Relaxed surfaces of MgLiScTe3 (P6322)

Miller indices refer to the conventional cell with roughly a = 7.2 Å, c = 6.8 Å. A slab's termination, or an adsorbate's site, needn't be the most stable one. Unless it was free, the lattice is the bulk crystal's, which may come from another functional.

A (10-11) slab (6 Li, 6 Mg, 6 Sc and 18 Te atoms), relaxed in r2SCAN+rVV10 with the first 14 atoms held:
36
Lattice="7.2027 0 0 3.6014 9.2245 0 0 0 28.3122" pbc="T T F"
Te 2.394 5.307 11.671
Li 3.601 2.658 12.045
Te 4.788 0 12.428
Li 7.203 6.567 12.811
Te 5.995 3.918 13.185
Mg 7.203 1.252 13.577
Te 4.809 7.81 13.969
Sc 3.601 5.161 14.343
Te 2.415 2.503 14.726
Sc 7.203 9.07 15.109
Te 8.41 6.421 15.483
Mg 7.203 3.755 15.875
Te 5.995 1.089 16.267
Li 3.601 7.664 16.641
Te 8.379 4.041 7.749
Li 7.522 6.521 7.748
Li 7.061 1.532 8.325
Te 9.567 8.163 8.438
Mg 3.339 5.285 9.026
Te 4.783 2.786 9.319
Sc 3.771 0.15 9.868
Te 5.914 6.752 9.926
Sc 7.211 4.057 10.354
Te 1.243 1.367 10.828
Mg 3.559 7.973 11.16
Te 4.84 4.983 16.987
Li 3.596 2.319 17.544
Te 5.933 8.957 17.726
Mg 7.264 6.176 18.317
Te 8.513 3.582 18.732
Sc 7.079 1.053 18.827
Te 9.747 7.534 19.43
Sc 3.928 4.92 19.639
Mg 7.322 8.744 20.171
Te 4.847 2.14 20.291
Te 6.033 6.296 20.897

A (11-21) slab (16 Li, 16 Mg, 16 Sc and 48 Te atoms), relaxed in r2SCAN+rVV10 with the first 42 atoms held:
96
Lattice="12.4755 0 0 0 15.3821 0 0 0 27.6285" pbc="T T F"
Te 2.091 5.81 11.952
Te 6.238 5.82 11.97
Te 10.384 5.81 11.952
Te 0 13.511 11.97
Te 4.146 13.501 11.952
Te 8.329 13.501 11.952
Sc 2.079 0.185 12.223
Mg 6.238 0.185 12.223
Li 10.396 0.185 12.223
Mg 0 7.876 12.223
Li 4.158 7.876 12.223
Sc 8.317 7.876 12.223
Te 0 2.242 12.476
Te 4.146 2.252 12.495
Te 8.329 2.252 12.495
Te 2.091 9.943 12.495
Te 6.238 9.933 12.476
Te 10.384 9.943 12.495
Mg 0 4.874 13.814
Sc 4.158 4.874 13.814
Li 8.317 4.874 13.814
Li 2.079 12.565 13.814
Mg 6.238 12.565 13.814
Sc 10.396 12.565 13.814
Te 4.146 7.496 15.134
Te 8.329 7.496 15.134
Te 2.091 15.187 15.134
Te 10.384 15.187 15.134
Te 0 7.506 15.153
Te 6.238 15.197 15.153
Mg 0 1.872 15.405
Li 4.158 1.872 15.405
Sc 8.317 1.872 15.405
Sc 2.079 9.563 15.405
Mg 6.238 9.563 15.405
Li 10.396 9.563 15.405
Te 2.091 3.938 15.677
Te 6.238 3.928 15.658
Te 10.384 3.938 15.677
Te 0 11.619 15.658
Te 4.146 11.629 15.677
Te 8.329 11.629 15.677
Li 1.953 9.519 7.903
Mg 6.421 9.565 8.37
Te 8.499 4.23 8.516
Te 4.275 4.427 8.534
Te 0.053 4.196 8.596
Te 10.348 11.864 8.553
Te 2.022 12.003 8.743
Te 6.141 12.178 8.661
Li 10.565 6.231 9.061
Te 4.119 8.303 9.081
Li 3.994 13.982 9.147
Te 6.402 0.604 9.218
Te 10.334 0.631 9.152
Sc 1.941 6.154 9.195
Mg 6.495 6.208 9.182
Te 0.024 8.232 9.238
Sc 8.527 13.877 9.188
Mg 12.194 13.9 9.188
Te 1.845 0.542 9.292
Te 8.498 8.204 9.275
Sc 4.107 1.9 9.617
Sc 10.444 3.263 10.362
Mg 6.807 3.369 10.474
Mg 12.422 10.869 10.453
Li 8.473 10.896 10.585
Sc 4.036 10.98 10.555
Li 1.56 3.336 10.657
Li 2.236 6.543 17.044
Li 7.797 14.103 16.971
Sc 10.274 6.459 17.073
Mg 6.184 6.57 17.175
Mg 0.569 14.07 17.155
Sc 4.206 14.176 17.267
Sc 10.345 0.157 18.011
Te 8.082 1.514 18.336
Te 0.164 1.453 18.411
Mg 5.956 3.539 18.44
Sc 2.289 3.562 18.441
Te 2.26 9.235 18.353
Te 6.261 9.207 18.391
Mg 0.258 11.231 18.446
Sc 8.178 11.285 18.433
Te 4.097 1.426 18.476
Li 10.232 3.456 18.481
Te 10.357 9.135 18.547
Li 4.327 11.208 18.567
Te 8.26 5.436 18.886
Te 12.378 5.261 18.967
Te 6.291 13.243 19.032
Te 4.11 5.574 19.075
Te 10.513 13.012 19.094
Te 2.261 13.209 19.112
Mg 0.183 7.874 19.259
Li 8.191 7.919 19.725

A (11-20) slab (6 Li, 6 Mg, 6 Sc and 18 Te atoms), relaxed in r2SCAN+rVV10:
36
Lattice="6.7958 0 0 0 12.4755 0 0 0 24.5177" pbc="T T F"
Te 3.564 2.064 7.421
Te 3.231 10.412 7.421
Te 3.398 6.238 7.506
Li 1.785 4.159 8.717
Li 5.01 8.317 8.717
Mg 1.853 0.012 8.754
Sc 4.887 4.165 8.753
Sc 1.908 8.311 8.753
Mg 4.943 12.463 8.754
Te 0.059 2.087 9.744
Te 6.737 10.389 9.744
Te 0 6.238 9.762
Te 3.39 4.139 11.145
Te 3.405 8.337 11.145
Te 3.398 0 11.197
Sc 1.699 2.07 12.259
Li 5.097 2.071 12.259
Mg 1.699 6.239 12.259
Mg 5.097 6.236 12.259
Li 1.699 10.405 12.259
Sc 5.097 10.406 12.259
Te 0 0 13.32
Te 0.008 4.139 13.373
Te 6.788 8.337 13.373
Te 3.339 2.087 14.774
Te 3.398 6.238 14.756
Te 3.457 10.389 14.774
Mg 1.545 0.012 15.764
Li 1.612 4.159 15.8
Sc 5.306 4.165 15.765
Sc 1.49 8.311 15.765
Li 5.183 8.317 15.8
Mg 5.251 12.463 15.764
Te 0 6.238 17.011
Te 6.629 2.064 17.097
Te 0.166 10.412 17.097

A (10-12) slab (8 Li, 8 Mg, 8 Sc and 24 Te atoms), relaxed in r2SCAN+rVV10:
48
Lattice="7.2027 0 0 0 14.2063 0 0 0 27.8185" pbc="T T F"
Te 2.687 2.199 7.329
Mg 3.361 4.696 8.233
Te 4.423 7.425 8.231
Li 0.479 3.015 8.834
Te 2.576 12.557 9.211
Sc 3.729 9.92 9.307
Te 1.045 5.638 9.504
Sc 3.385 1.12 9.804
Li 6.705 7.922 9.821
Te 4.891 3.618 10.371
Te 6.115 10.71 10.45
Mg 3.512 6.363 10.876
Mg 0.312 13.152 10.923
Te 1.116 1.78 11.319
Te 2.359 8.986 11.524
Sc 0.013 4.521 11.915
Li 3.625 11.699 11.856
Te 4.846 0.008 12.249
Te 5.962 7.106 12.486
Li 3.679 2.651 12.841
Sc 7.199 9.677 13.027
Te 2.422 5.25 13.412
Te 1.215 12.339 13.451
Mg 7.156 0.809 13.848
Mg 3.555 7.92 13.97
Te 6.023 3.478 14.406
Te 4.816 10.596 14.368
Sc 3.597 13.258 14.792
Li 0.078 6.078 14.977
Te 2.36 1.623 15.333
Te 1.245 8.721 15.57
Sc 3.614 4.207 15.904
Li 0.023 11.236 15.962
Te 5.961 13.949 16.295
Te 4.717 6.949 16.5
Mg 7.113 2.365 16.943
Mg 3.913 9.783 16.896
Te 1.289 5.111 17.447
Te 2.513 12.225 17.369
Li 3.104 0.806 17.998
Sc 6.986 7.608 18.015
Te 4.646 3.09 18.314
Sc 0.127 13.015 18.511
Te 6.178 10.378 18.608
Li 4.08 5.714 18.984
Te 0.821 1.304 19.587
Mg 6.962 4.033 19.586
Te 6.289 6.529 20.49

A (11-22) slab (10 Li, 10 Mg, 10 Sc and 30 Te atoms), relaxed in r2SCAN+rVV10:
60
Lattice="9.9026 0 0 0 12.4755 0 0 0 25.629" pbc="T T F"
Te 1.648 4.1 7.344
Te 1.609 0.077 7.399
Te 1.63 8.289 7.433
Te 5.851 4.147 7.941
Li 3.451 10.351 7.868
Sc 3.603 2.024 8.014
Mg 3.531 6.297 7.96
Li 8.665 8.329 8.006
Te 5.85 12.47 8.105
Mg 8.707 12.474 8.143
Sc 8.781 4.195 8.171
Te 5.819 8.288 8.182
Te 9.028 10.364 9.939
Te 9.056 2.128 9.982
Te 9.063 6.249 9.952
Li 6.129 2.062 10.229
Sc 1.282 8.346 10.212
Sc 6.111 10.321 10.206
Li 1.312 4.164 10.278
Mg 6.087 6.306 10.251
Mg 1.273 12.45 10.282
Te 3.254 2.097 10.793
Te 3.211 6.226 10.801
Te 3.256 10.396 10.752
Te 6.41 4.158 12.374
Te 6.397 8.337 12.43
Te 6.411 12.473 12.397
Sc 8.449 2.053 12.815
Sc 3.498 4.197 12.815
Mg 8.449 6.277 12.815
Li 3.498 8.338 12.815
Li 8.449 10.396 12.815
Mg 3.498 12.422 12.815
Te 0.599 8.337 13.199
Te 0.585 12.473 13.232
Te 0.586 4.158 13.255
Te 3.741 2.097 14.836
Te 3.784 6.226 14.828
Te 3.739 10.396 14.877
Mg 5.723 12.45 15.347
Li 0.866 2.062 15.4
Li 5.684 4.164 15.351
Mg 0.908 6.306 15.378
Sc 5.714 8.346 15.417
Sc 0.884 10.321 15.423
Te 7.842 2.128 15.647
Te 7.835 6.249 15.677
Te 7.87 10.364 15.69
Te 1.176 8.288 17.447
Sc 8.117 4.195 17.458
Te 1.146 12.47 17.524
Mg 8.191 12.474 17.486
Sc 3.392 2.024 17.615
Li 8.233 8.329 17.623
Te 1.144 4.147 17.688
Mg 3.464 6.297 17.669
Li 3.545 10.351 17.761
Te 5.387 0.077 18.23
Te 5.366 8.289 18.196
Te 5.348 4.1 18.285

A (10-11) slab (12 Li, 12 Mg, 12 Sc and 36 Te atoms), relaxed in r2SCAN+rVV10 with the first 30 atoms held:
72
Lattice="9.9026 0 0 4.6637 13.419 0 0 0 28.6861" pbc="T T F"
Te 3.195 6.41 11.671
Te 10.478 13.119 11.671
Li 11.069 4.321 12.045
Li 8.449 11.031 12.045
Te 9.024 2.25 12.428
Te 6.405 8.959 12.428
Li 6.117 2.388 12.811
Li 3.498 9.098 12.811
Te 3.21 2.55 13.185
Te 10.493 9.259 13.185
Mg 1.166 0.455 13.577
Mg 8.449 7.165 13.577
Te 6.405 5.07 13.969
Te 13.688 11.78 13.969
Sc 3.498 5.232 14.343
Sc 10.781 11.941 14.343
Te 10.493 5.37 14.726
Te 7.874 12.08 14.726
Sc 8.449 3.299 15.109
Sc 5.83 10.008 15.109
Te 6.42 1.21 15.483
Te 3.801 7.92 15.483
Mg 3.498 1.366 15.875
Mg 10.781 8.075 15.875
Te 0.575 1.521 16.267
Te 7.858 8.23 16.267
Li 5.83 6.142 16.641
Li 13.113 12.852 16.641
Te 3.785 4.07 17.024
Te 11.068 10.78 17.024
Te 11.413 7.213 7.714
Te 4.234 0.344 7.762
Li 6.204 2.091 7.761
Li 1.392 0.72 8.322
Li 8.609 7.366 8.337
Te 8.496 0.808 8.436
Te 5.782 7.475 8.453
Mg 3.457 5.708 8.933
Mg 10.837 12.143 9.017
Te 1.769 3.319 9.325
Te 8.941 9.979 9.348
Sc 6.098 9.937 9.817
Sc 8.823 3.284 9.855
Te 13.107 10.37 9.92
Te 5.872 3.63 9.987
Sc 11.073 8.205 10.243
Sc 3.807 1.476 10.309
Te 9.034 6.058 10.896
Te 6.402 12.787 10.86
Mg 6.115 6.318 11.037
Mg 13.396 12.973 11.081
Li 10.777 4.291 17.406
Li 8.148 10.888 17.502
Te 7.911 4.449 17.806
Te 5.274 11.175 17.767
Mg 5.813 2.246 18.242
Mg 3.176 8.938 18.267
Te 3.828 0.076 18.801
Sc 0.885 0.477 18.788
Te 11.1 6.813 18.782
Sc 8.214 7.235 18.821
Te 7.931 0.376 19.487
Te 5.344 7.113 19.456
Sc 3.356 4.979 19.606
Sc 10.704 11.491 19.677
Mg 8.189 3.043 20.19
Mg 5.582 9.806 20.192
Te 8.429 9.687 20.344
Te 1.159 2.978 20.352
Te 5.427 3.46 20.942
Te 12.748 10.058 20.931
Li 3.486 1.653 20.994

A (10-10) slab (4 Li, 4 Mg, 4 Sc and 12 Te atoms), relaxed in r2SCAN+rVV10 with the first 8 atoms held:
24
Lattice="6.7958 0 0 0 7.2027 0 0 0 25.2962" pbc="T T F"
Li 1.699 0 11.608
Sc 5.097 0 11.608
Te 0 2.394 11.596
Te 3.398 4.809 11.596
Te 3.398 1.186 13.688
Mg 1.699 3.601 13.688
Mg 5.097 3.601 13.688
Te 0 6.016 13.688
Te 0.106 2.151 7.191
Te 3.292 5.052 7.191
Mg 5.097 0 7.805
Mg 1.699 0 7.91
Sc 1.699 3.601 9.297
Li 5.097 3.601 9.258
Te 3.444 1.339 9.634
Te 6.75 5.863 9.634
Te 0.008 2.31 15.705
Te 3.39 4.893 15.705
Sc 1.699 0 16.014
Li 5.097 0 15.958
Li 1.699 3.601 17.455
Sc 5.097 3.601 17.459
Te 3.386 1.415 17.986
Te 0.012 5.788 17.986

A (21-30) slab (10 Li, 10 Mg, 10 Sc and 30 Te atoms), relaxed in r2SCAN+rVV10 with the first 20 atoms held:
60
Lattice="6.7958 0 0 0 19.0566 0 0 0 27.4648" pbc="T T F"
Li 1.699 5.445 12.17
Sc 5.097 5.445 12.17
Te 0 11.786 12.179
Te 3.398 18.136 12.165
Te 0 7.711 12.942
Mg 1.699 1.361 12.956
Mg 5.097 1.361 12.956
Te 3.398 14.068 12.97
Te 0 3.643 13.746
Te 3.398 9.993 13.732
Sc 1.699 16.334 13.742
Li 5.097 16.334 13.742
Te 3.398 5.885 14.523
Li 1.699 12.251 14.528
Sc 5.097 12.251 14.528
Te 0 18.592 14.537
Te 3.398 1.818 15.327
Mg 1.699 8.167 15.313
Mg 5.097 8.167 15.313
Te 0 14.517 15.3
Te 3.263 4.774 7.375
Te 3.47 0.481 8.183
Mg 5.078 6.636 8.625
Mg 1.664 6.613 8.697
Te 0.052 8.857 8.693
Te 3.626 15.421 8.919
Sc 2.006 2.72 9.057
Li 5.103 2.503 9.209
Te 3.259 11.408 9.649
Te 6.743 4.712 9.836
Li 1.841 17.627 9.783
Sc 4.947 17.715 9.862
Te 0.104 0.81 10.471
Mg 4.979 13.58 10.649
Mg 1.87 13.653 10.614
Te 3.415 7.319 10.768
Sc 1.631 9.598 11.143
Li 5.046 9.686 11.211
Te 0.074 15.846 11.257
Te 3.419 3.174 11.427
Te 6.768 10.468 16.063
Li 5.11 3.995 16.24
Te 3.316 16.843 16.216
Sc 1.749 3.984 16.31
Sc 5.285 0.011 16.849
Te 0.026 6.323 16.784
Li 1.614 0.018 16.857
Te 3.406 12.776 17.037
Mg 5.193 14.993 17.618
Te 0.021 2.21 17.736
Te 3.363 8.847 17.663
Mg 1.511 15.016 17.655
Sc 1.426 10.953 18.413
Li 5.162 11.012 18.436
Te 3.409 4.783 18.647
Te 6.585 17.238 18.581
Sc 5.086 7.023 18.825
Li 1.692 7.002 18.873
Te 0.104 13.2 19.377
Te 6.782 8.97 20.02
